Relaxed surfaces of TaNb2C2 (C2/c)

Miller indices refer to the conventional cell with roughly a = 5.5 Å, b = 9.3 Å, c = 5.5 Å, beta = 110.6°. A slab's termination, or an adsorbate's site, needn't be the most stable one. Unless it was free, the lattice is the bulk crystal's, which may come from another functional.

A (10-1) slab (20 C, 20 Nb and 10 Ta atoms), relaxed in r2SCAN:
50
Lattice="6.2367 0 0 0 9.3587 0 0 0 23.8686" pbc="T T F"
C 0.773 0.731 7.331
C 3.891 3.948 7.331
C 3.908 0.725 7.359
C 0.79 3.954 7.359
Nb 2.34 2.324 7.544
Nb 5.459 2.355 7.544
Ta 2.347 5.322 7.614
Nb 5.452 5.351 7.599
Nb 2.334 8.687 7.599
Ta 5.465 8.716 7.614
Nb 0.785 0.773 9.722
Ta 3.896 0.754 9.72
Ta 0.778 3.926 9.72
Nb 3.904 3.907 9.722
C 2.333 5.416 9.706
C 5.467 5.421 9.722
C 2.348 8.617 9.722
C 5.451 8.622 9.706
Nb 0.781 7.031 9.782
Nb 3.9 7.007 9.782
C 0.79 0.773 11.946
C 3.892 0.773 11.922
Nb 2.341 2.349 11.934
Nb 5.459 2.33 11.934
C 0.773 3.906 11.922
C 3.908 3.906 11.946
Nb 2.341 5.378 11.934
Ta 5.459 5.365 11.934
Ta 2.341 8.673 11.934
Nb 5.459 8.66 11.934
Ta 0.785 0.754 14.148
Nb 3.896 0.773 14.147
Nb 0.778 3.907 14.147
Ta 3.904 3.926 14.148
C 5.452 5.421 14.146
Nb 0.782 7.007 14.086
Nb 3.9 7.031 14.086
C 2.333 8.617 14.146
C 2.349 5.416 14.162
C 5.467 8.622 14.162
Nb 2.342 2.324 16.324
Nb 5.46 2.355 16.324
Ta 2.335 5.322 16.254
Nb 5.466 5.351 16.269
Nb 2.348 8.687 16.269
Ta 5.453 8.716 16.254
C 0.774 0.725 16.51
C 3.909 0.731 16.537
C 0.791 3.948 16.537
C 3.892 3.954 16.51

A (131) slab (20 C, 20 Nb and 10 Ta atoms), relaxed in r2SCAN:
50
Lattice="6.9833 0 0 2.861 8.4732 0 0 0 23.845" pbc="T T F"
C 5.296 1.773 7.402
C 1.178 3.165 7.351
C 6.721 5.97 7.408
C 2.602 7.361 7.377
Nb 7.282 1.085 7.578
Ta 8.698 5.32 7.604
Nb 3.26 2.465 7.693
Ta 6.129 3.828 7.678
Nb 4.684 6.654 7.688
Nb 7.537 8.077 7.652
Ta 2.506 7.416 9.638
C 0.388 1.036 9.704
Nb 8.051 3.179 9.657
C 1.815 5.302 9.704
C 4.588 6.724 9.742
Ta 2.405 0.37 9.768
Nb 5.301 1.746 9.771
C 3.168 2.458 9.751
Nb 3.846 4.6 9.763
Nb 6.715 5.995 9.787
C 2.454 0.365 11.896
Nb 7.335 1.063 11.927
C 5.245 1.782 11.93
Ta 3.211 2.453 11.858
C 3.887 4.574 11.915
Nb 1.797 5.293 11.918
C 6.678 5.991 11.949
Nb 4.628 6.7 11.868
Ta 5.921 3.903 11.987
Nb 7.365 8.129 11.977
Nb 2.417 0.361 14.058
C 7.318 1.054 14.141
Nb 5.286 1.756 14.082
C 5.964 3.898 14.094
Nb 3.831 4.61 14.074
C 8.744 5.319 14.141
Ta 6.727 5.986 14.077
C 7.405 8.105 14.103
Nb 1.081 3.177 14.188
Ta 2.504 7.413 14.207
Ta 0.434 1.035 16.241
Ta 3.003 2.528 16.167
Nb 5.872 3.89 16.152
Nb 4.456 6.752 16.193
Nb 7.309 8.175 16.157
Nb 1.85 5.271 16.267
C 2.411 0.386 16.437
C 3.836 4.583 16.443
C 7.954 3.191 16.494
C 9.391 7.468 16.468

A (11-1) slab (12 C, 12 Nb and 6 Ta atoms), relaxed in r2SCAN:
30
Lattice="5.4156 0 0 1.7966 5.9724 0 0 0 25.5967" pbc="T T F"
Nb 1.845 1.884 7.64
Ta 2.735 4.881 7.657
C 5.47 0.789 7.933
C 6.395 3.786 7.969
Nb 4.646 2.678 8.724
Nb 5.527 5.662 8.741
C 2.778 1.617 9.48
C 3.658 4.591 9.472
Nb 1.012 0.515 10.117
Ta 1.92 3.491 10.112
Ta 3.591 1.364 11.482
Nb 4.498 4.348 11.477
C 1.891 0.257 12.129
C 2.773 3.229 12.109
Nb 0.954 2.157 12.803
Nb 1.865 5.141 12.794
C 4.547 1.068 13.468
C 5.462 4.068 13.488
Nb 3.736 2.949 14.119
Ta 4.644 5.933 14.115
Nb 5.426 0.81 15.479
Ta 6.315 3.807 15.484
C 4.576 2.707 16.125
C 5.457 5.68 16.116
Nb 2.708 1.636 16.855
Nb 3.588 4.619 16.873
C 1.84 3.511 17.627
C 0.968 0.536 17.664
Ta 5.499 2.416 17.939
Nb 6.39 5.414 17.957

A (010) slab (12 C, 12 Nb and 6 Ta atoms), relaxed in r2SCAN:
30
Lattice="5.4506 0 0 1.8844 5.1165 0 0 0 28.9189" pbc="T T F"
Nb 4.088 0 7.69
C 3.201 1.3 8.934
C 1.409 3.817 8.934
Nb 1.363 0 9.104
Ta 5.03 2.558 9.122
Ta 2.305 2.558 10.393
C 0.481 1.297 10.549
C 4.129 3.819 10.549
Nb 4.088 0 10.597
Nb 1.363 0 12.112
Nb 5.03 2.558 12.127
C 0.471 1.269 13.693
C 4.138 3.847 13.693
Ta 4.088 0 13.762
Nb 2.305 2.558 13.77
Nb 5.03 2.558 15.149
Ta 1.363 0 15.157
C 3.197 1.269 15.226
C 6.864 3.847 15.226
Nb 4.088 0 16.806
Nb 2.305 2.558 16.792
Nb 1.363 0 18.322
C 3.206 1.297 18.37
C 6.854 3.819 18.37
Ta 5.03 2.558 18.526
Nb 4.088 0 19.815
Ta 2.305 2.558 19.797
C 5.926 1.3 19.985
C 4.134 3.817 19.985
Nb 1.363 0 21.229
